Relaxed surfaces of FeInO3 (R3c)

Miller indices refer to the conventional cell with roughly a = 5.3 Å, c = 14.1 Å. A slab's termination, or an adsorbate's site, needn't be the most stable one. Unless it was free, the lattice is the bulk crystal's, which may come from another functional.

A (0001) slab (6 Fe, 6 In and 18 O atoms), relaxed in r2SCAN with the first 10 atoms held:
30
Lattice="5.283 0 0 -2.6415 4.5752 0 0 0 27.6527" pbc="T T F"
Fe 0 3.05 11.84
O -0.658 1.444 12.728
O 1.72 3.284 12.728
O -1.062 4.423 12.728
In 2.642 1.525 13.478
Fe 0 0 14.174
O 3.563 0.233 15.063
O 1.062 1.373 15.063
O 3.299 2.969 15.063
In 0 3.05 15.813
Fe 0 0 7.67
O 1.753 0.181 8.029
O 4.25 1.427 8.029
O 1.922 2.967 8.029
In 0 3.05 8.884
Fe 2.642 1.525 9.323
O 0.942 1.732 10.363
O -1.613 2.893 10.363
O 0.671 4.526 10.363
In 0 0 11.164
Fe 2.642 1.525 16.483
O -0.938 1.728 17.408
O 1.615 2.899 17.408
O -0.676 4.524 17.408
In 0 0 18.328
Fe 0 3.05 18.822
O 0.653 1.516 19.733
O -1.655 3.252 19.733
O 1.003 4.383 19.733
In 2.642 1.525 19.795

A (11-20) slab (8 Fe, 8 In and 24 O atoms), relaxed in r2SCAN:
40
Lattice="5.5775 0 0 0.5733 7.6609 0 0 0 24.3886" pbc="T T F"
O 4.758 0.058 7.42
O 1.14 4.184 7.431
O 2.36 1.759 7.571
In 0.316 1.881 8.153
Fe 2.724 3.613 8.237
In 0.871 6.083 8.222
Fe 3.039 0.122 8.267
O 3.102 5.809 8.587
O 4.434 3.051 9.056
O 1.053 0.235 9.322
O 1.792 3.212 9.906
O 3.785 0.312 10.037
O 5.764 5.627 10.184
In 3.645 6.007 10.713
In 3.39 2.194 10.868
Fe 0.349 3.863 10.938
Fe 0.667 7.638 10.962
O 5.494 1.876 11.533
O 3.991 4.155 11.712
O 2.181 6.93 11.946
O 4.97 6.93 12.442
O 1.202 4.155 12.676
O 2.705 1.876 12.856
Fe 3.138 3.863 13.449
Fe 3.455 7.639 13.425
In 0.6 2.195 13.52
In 0.856 6.007 13.675
O 2.974 5.626 14.205
O 0.995 0.313 14.352
O 4.579 3.211 14.483
O 3.84 0.234 15.067
O 1.642 3.05 15.334
O 5.89 5.808 15.801
Fe 0.247 0.121 16.121
In 3.103 1.88 16.235
Fe 5.51 3.612 16.152
In 3.658 6.083 16.166
O 5.145 1.758 16.819
O 1.967 0.057 16.969
O 3.927 4.184 16.959

A (01-12) slab (6 Fe, 6 In and 18 O atoms), relaxed in r2SCAN with the first 10 atoms held:
30
Lattice="5.283 0 0 0 5.5775 0 0 0 24.2914" pbc="T T F"
O 4.625 0.188 11
O 3.299 2.976 11
In 2.642 0.86 11.343
In 0 3.649 11.343
O 1.062 2.103 12.337
O 1.58 4.892 12.337
Fe 0 0.609 13
Fe 2.642 3.397 13
O 3.563 1.48 13.291
O 4.361 4.269 13.291
O 1.988 2.617 7.192
O 0.653 5.406 7.192
In 2.524 0.624 7.572
In 0.117 3.413 7.572
O 4.235 1.835 8.404
O 3.69 4.624 8.404
Fe 5.27 0.33 9.145
Fe 2.655 3.119 9.144
O 1.695 1.209 9.501
O 0.947 3.998 9.501
O 0.693 0.505 14.788
O 1.949 3.294 14.788
In 2.722 1.113 15.226
In 5.204 3.902 15.226
O 4.228 2.325 16.23
O 3.697 5.113 16.23
Fe 0.209 0.861 16.703
Fe 2.433 3.65 16.703
O 1.675 1.932 17.063
O 0.968 4.72 17.063

A (10-14) slab (16 Fe, 16 In and 48 O atoms), relaxed in r2SCAN with the first 32 atoms held:
80
Lattice="7.6824 0 0 0 10.5661 0 0 0 25.4638" pbc="T T F"
In 2.441 0 11.117
In 6.282 0 11.117
In 2.441 5.283 11.117
In 6.282 5.283 11.117
Fe 0.234 2.642 11.491
Fe 4.075 2.642 11.491
Fe 0.234 7.925 11.491
Fe 4.075 7.925 11.491
O 5.89 1.984 11.762
O 2.049 3.299 11.762
O 5.89 7.267 11.762
O 2.049 8.582 11.762
O 3.317 1.062 12.732
O 7.158 4.221 12.732
O 3.317 6.345 12.732
O 7.158 9.504 12.732
O 0.38 1.72 13.424
O 4.222 3.563 13.424
O 0.38 7.003 13.424
O 4.222 8.846 13.424
In 2.233 2.642 13.898
In 6.074 2.642 13.898
In 2.233 7.925 13.898
In 6.074 7.925 13.898
Fe 0.026 0 14.272
Fe 3.867 0 14.272
Fe 0.026 5.283 14.272
Fe 3.867 5.283 14.272
O 5.682 0.658 14.542
O 1.841 4.625 14.542
O 5.682 5.941 14.542
O 1.841 9.908 14.542
O 3.755 1.09 7.263
O 7.596 9.476 7.263
O 0.656 1.905 7.882
O 4.738 3.665 7.905
O 0.896 6.902 7.905
O 4.497 8.662 7.882
In 2.68 2.538 8.211
In 6.521 8.029 8.211
In 6.398 2.554 8.384
In 2.557 8.013 8.384
Fe 0.402 0.055 8.56
Fe 4.243 10.511 8.56
O 2.296 4.571 8.834
O 6.137 5.996 8.834
Fe 4.341 5.186 8.879
Fe 0.5 5.381 8.879
O 6.069 0.608 9.008
O 2.228 9.958 9.007
O 7.341 3.777 9.891
O 3.5 6.79 9.891
O 3.5 1.64 10.005
O 7.342 8.926 10.005
O 0.576 0.945 10.692
O 4.446 4.378 10.667
O 0.605 6.188 10.667
O 4.417 9.621 10.693
O 3.047 1.458 15.512
O 7.014 3.683 15.456
O 3.173 6.883 15.456
O 6.888 9.107 15.512
O 4.104 4.365 16.177
O 0.263 6.201 16.177
O 0.111 0.964 16.57
O 3.953 9.602 16.57
In 5.794 0.128 16.659
In 1.953 10.438 16.659
In 2.095 5.309 16.779
In 5.937 5.256 16.779
Fe 3.637 2.68 16.909
Fe 7.478 7.886 16.909
Fe 0.016 2.859 17.11
Fe 3.857 7.707 17.11
O 1.88 3.24 17.347
O 5.721 7.325 17.347
O 5.025 1.758 17.588
O 1.184 8.808 17.588
O 6.918 4.097 18.138
O 3.077 6.469 18.138
